Relaxed structures from a DFT study of a free-standing (111) film of 8 cation layers cut from monoclinic (P21/c) ZrO2; with 4 × (O replaced by 2 F) on each face per 49 Å² cell

They can include metastable forms, forms that only their symmetry keeps from distorting, and reference structures, such as a clean host or a free molecule. Many lattices were held, and may come from another functional. Learned potentials proposed many of the starting structures, and made any amorphous part.

A film (16 F, 56 O and 32 Zr atoms), relaxed in r2SCAN+rVV10:
104
Lattice="7.3283 0 0 -3.1496 6.743 0 0 0 38.1" pbc="T T F"
F 5.078 0.775 7.012
F 1.381 1.831 7.198
F 4.008 4.416 7.383
F -0.958 5.928 7.867
F 1.657 5.295 8.327
F -0.996 2.736 8.394
F 7.14 0.201 8.709
O 3.558 2.066 8.783
Zr 5.092 0.74 8.897
Zr 1.734 1.049 8.893
Zr 3.324 4.05 9.109
Zr -0.255 4.467 9.195
O 1.347 3.148 9.627
O 5.174 4.467 9.928
O 0.132 6.562 9.976
F 2.768 5.768 10.464
O 5.671 1.643 10.738
O 1.127 0.922 11.003
O 3.341 3.261 11.262
O -0.113 4.336 11.371
Zr 1.44 2.903 11.84
Zr 5.277 3.385 11.804
Zr -0.466 6.466 12.045
Zr 6.598 0.266 12.089
O -2.396 5.521 12.491
O 1.51 6.619 12.653
O -0.455 2.19 12.91
O 2.364 1.442 13.161
O 1.885 3.971 13.56
O 4.711 3.256 13.86
O -0.399 5.546 14.04
O 3.481 6.7 14.263
Zr 1.562 5.703 14.621
Zr -2.322 5.24 14.707
Zr 2.83 2.525 14.855
Zr 6.26 2.063 14.964
O 4.352 1.075 15.318
O 0.911 2.196 15.51
O 3.126 4.515 15.719
O -1.384 3.791 16.02
O -1.834 6.308 16.397
O 0.971 5.569 16.688
O 6.338 1.146 16.918
O 2.898 2.264 17.098
Zr 0.989 1.288 17.474
Zr 4.41 0.806 17.55
Zr -0.897 4.853 17.713
Zr 2.53 4.371 17.78
O 0.616 3.395 18.159
O 4.502 4.52 18.348
O 2.539 0.089 18.568
O 2.204 6.098 18.855
O 4.898 1.876 19.245
O 0.384 1.142 19.533
O 2.6 3.453 19.752
O -0.842 4.579 19.941
Zr 4.572 3.603 20.321
Zr 0.671 3.121 20.387
Zr 5.841 0.424 20.55
Zr -1.216 6.685 20.626
O 4.204 5.71 21.002
O 3.913 0.084 21.182
O 6.13 2.405 21.412
O 1.607 1.665 21.703
O 1.156 4.182 22.081
O 3.974 3.459 22.381
O -1.138 5.777 22.591
O 5.899 0.155 22.782
Zr 0.841 5.911 23.137
Zr 4.271 5.448 23.245
Zr 2.093 2.733 23.393
Zr 5.538 2.27 23.479
O 3.619 1.273 23.837
O 0.17 2.427 24.06
O 2.389 4.718 24.241
O 5.215 4.002 24.541
O -2.592 6.531 24.939
O 0.226 5.783 25.19
O 5.589 1.353 25.447
O 2.167 2.452 25.609
Zr 3.651 0.964 26.011
Zr 0.236 1.508 26.055
Zr 1.822 4.588 26.296
Zr -1.669 5.071 26.26
O -0.116 3.637 26.729
O 3.758 4.714 26.838
O 1.792 0.308 27.097
O 1.427 6.33 27.362
F 4.33 2.206 27.636
O -0.363 1.412 28.124
O 1.924 3.506 28.172
O -1.577 4.825 28.473
Zr 0.025 3.506 28.906
Zr 3.774 3.923 28.991
Zr 1.185 0.18 29.207
Zr 5.156 0.49 29.203
O 3.54 5.907 29.317
F 3.107 1.028 29.391
F 0.766 5.235 29.707
F 5.44 2.678 29.773
F 0.726 2.044 30.233
F 3.089 3.556 30.716
F -1.609 6.14 30.901
F 5.169 0.455 31.088

A film (16 F, 56 O and 32 Zr atoms), relaxed in r2SCAN+rVV10:
104
Lattice="7.3283 0 0 -3.1496 6.743 0 0 0 37.9" pbc="T T F"
F 5.077 0.775 7
F 1.376 1.836 7.189
F 4.005 4.417 7.373
F -0.96 5.929 7.855
F 1.655 5.295 8.316
F -0.998 2.738 8.381
F 7.138 0.201 8.698
O 3.556 2.066 8.771
Zr 5.089 0.739 8.886
Zr 1.732 1.049 8.88
Zr 3.321 4.049 9.098
Zr -0.256 4.466 9.182
O 1.345 3.147 9.615
O 5.172 4.468 9.915
O 0.131 6.561 9.963
F 2.765 5.765 10.453
O 5.671 1.643 10.724
O 1.126 0.921 10.989
O 3.34 3.258 11.248
O -0.115 4.336 11.357
Zr 1.438 2.902 11.826
Zr 5.276 3.384 11.789
Zr -0.467 6.465 12.031
Zr 6.597 0.266 12.075
O -2.398 5.52 12.477
O 1.508 6.622 12.639
O -0.455 2.19 12.895
O 2.36 1.44 13.147
O 1.886 3.971 13.542
O 4.71 3.254 13.843
O -0.399 5.542 14.023
O 3.48 6.7 14.246
Zr 1.561 5.702 14.603
Zr -2.324 5.239 14.689
Zr 2.83 2.525 14.837
Zr 6.26 2.062 14.947
O 4.351 1.074 15.301
O 0.909 2.199 15.493
O 3.127 4.514 15.7
O -1.387 3.789 16.002
O -1.832 6.308 16.376
O 0.97 5.566 16.668
O 6.339 1.141 16.898
O 2.898 2.263 17.078
Zr 4.409 0.804 17.529
Zr 0.989 1.287 17.455
Zr -0.896 4.851 17.692
Zr 2.53 4.368 17.759
O 0.615 3.393 18.138
O 4.501 4.522 18.327
O 2.541 0.088 18.546
O 2.201 6.094 18.835
O 4.902 1.874 19.22
O 0.385 1.139 19.51
O 2.602 3.448 19.728
O -0.841 4.578 19.918
Zr 4.574 3.6 20.294
Zr 0.672 3.122 20.367
Zr 5.843 0.421 20.526
Zr -1.212 6.682 20.602
O 4.207 5.706 20.978
O 3.913 0.09 21.162
O 6.132 2.402 21.387
O 1.605 1.662 21.679
O 1.156 4.184 22.056
O 3.977 3.458 22.352
O -1.135 5.775 22.567
O 5.905 0.151 22.755
Zr 0.841 5.917 23.123
Zr 4.272 5.441 23.213
Zr 5.541 2.261 23.449
Zr 2.102 2.726 23.36
O 3.63 1.281 23.815
O 0.174 2.424 24.036
O 2.395 4.714 24.204
O 5.214 3.992 24.514
O -2.573 6.527 24.912
O 0.228 5.767 25.172
O 5.615 1.315 25.409
O 2.158 2.449 25.573
Zr 3.681 1.002 26.038
Zr 0.242 1.498 26.018
Zr 1.8 4.553 26.237
Zr -1.656 5.077 26.214
O -0.15 3.608 26.706
O 3.749 4.696 26.786
O 1.804 0.32 27.095
O 1.41 6.25 27.352
O 4.274 2.06 27.707
O -0.367 1.337 28.124
O 1.889 3.494 28.12
O -1.612 4.852 28.423
Zr 3.833 3.741 28.79
Zr 0.019 3.538 28.884
Zr 5.058 0.574 29.049
F 3.461 5.845 29.132
Zr 1.184 0.226 29.171
F 3.05 0.949 29.603
F 0.715 5.233 29.718
F 5.516 2.723 29.793
F 0.773 2.075 30.188
F 3.149 3.628 30.558
F -1.927 6.042 30.824
F 5.473 0.444 30.9

A film (16 F, 56 O and 32 Zr atoms), relaxed in r2SCAN+rVV10:
104
Lattice="7.3283 0 0 -3.1496 6.743 0 0 0 37.8" pbc="T T F"
F 1.664 2.105 6.995
F 3.905 0.75 7.245
F 3.94 4.204 7.24
F -1.127 5.812 7.595
F 1.633 5.301 7.956
F -0.125 0.372 8.053
F -1.082 2.666 8.12
Zr 1.857 0.967 8.505
Zr 5.242 0.765 8.744
Zr -0.246 4.467 8.95
F 3.601 2.185 8.992
Zr 3.237 4.287 9.011
O 1.354 3.201 9.377
O 5.204 4.474 9.679
O 0.154 6.534 9.67
O 2.886 6.039 10.003
O 5.592 1.722 10.501
O 1.166 0.936 10.619
O 3.292 3.507 11.09
O -0.117 4.353 11.127
Zr 1.419 2.901 11.568
Zr 5.268 3.457 11.574
Zr 6.57 0.243 11.764
Zr -0.467 6.485 11.761
O -2.374 5.569 12.225
O 1.51 6.584 12.361
O -0.458 2.183 12.621
O 2.403 1.475 12.832
O 1.81 3.947 13.337
O 4.708 3.281 13.601
O -0.413 5.606 13.778
O 3.463 6.684 13.994
Zr -2.322 5.259 14.449
Zr 1.559 5.701 14.35
Zr 2.822 2.533 14.587
Zr 6.261 2.052 14.68
O 4.35 1.085 15.038
O 0.917 2.137 15.224
O 3.126 4.502 15.453
O -1.352 3.793 15.735
O -1.85 6.292 16.149
O 0.972 5.571 16.418
O 6.335 1.151 16.646
O 2.893 2.258 16.825
Zr 0.989 1.282 17.207
Zr 4.411 0.805 17.275
Zr -0.893 4.843 17.441
Zr 2.533 4.367 17.51
O 0.621 3.388 17.883
O 4.507 4.501 18.074
O 2.543 0.083 18.297
O 2.21 6.094 18.581
O 4.897 1.867 18.974
O 0.384 1.136 19.261
O 2.602 3.448 19.48
O -0.838 4.571 19.667
Zr 4.576 3.595 20.047
Zr 0.674 3.115 20.114
Zr 5.844 0.418 20.276
Zr -1.213 6.678 20.351
O 4.207 5.702 20.726
O 3.915 0.077 20.907
O 6.134 2.399 21.137
O 1.609 1.658 21.429
O 1.162 4.176 21.804
O 3.977 3.451 22.105
O -1.134 5.766 22.313
O 5.903 0.149 22.504
Zr 0.845 5.904 22.858
Zr 4.273 5.441 22.967
Zr 2.099 2.727 23.115
Zr 5.542 2.264 23.201
O 3.622 1.266 23.558
O 0.173 2.424 23.782
O 2.393 4.713 23.962
O 5.216 3.994 24.263
O -2.585 6.526 24.657
O 0.229 5.776 24.91
O 5.595 1.344 25.166
O 2.172 2.447 25.328
Zr 3.655 0.958 25.73
Zr 0.241 1.502 25.773
Zr 1.826 4.583 26.015
Zr -1.664 5.065 25.978
O -0.112 3.631 26.447
O 3.761 4.712 26.557
O 1.797 0.303 26.815
O 1.43 6.325 27.081
F 4.337 2.204 27.349
O -0.358 1.405 27.841
O 1.929 3.499 27.889
O -1.572 4.82 28.19
Zr 0.029 3.501 28.623
Zr 3.779 3.918 28.707
Zr 1.191 0.175 28.924
Zr 5.162 0.485 28.919
O 3.546 5.901 29.036
F 3.113 1.024 29.104
F 0.771 5.229 29.424
F 5.445 2.672 29.488
F 0.732 2.038 29.95
F 3.094 3.549 30.431
F -1.601 6.134 30.617
F 5.171 0.45 30.805
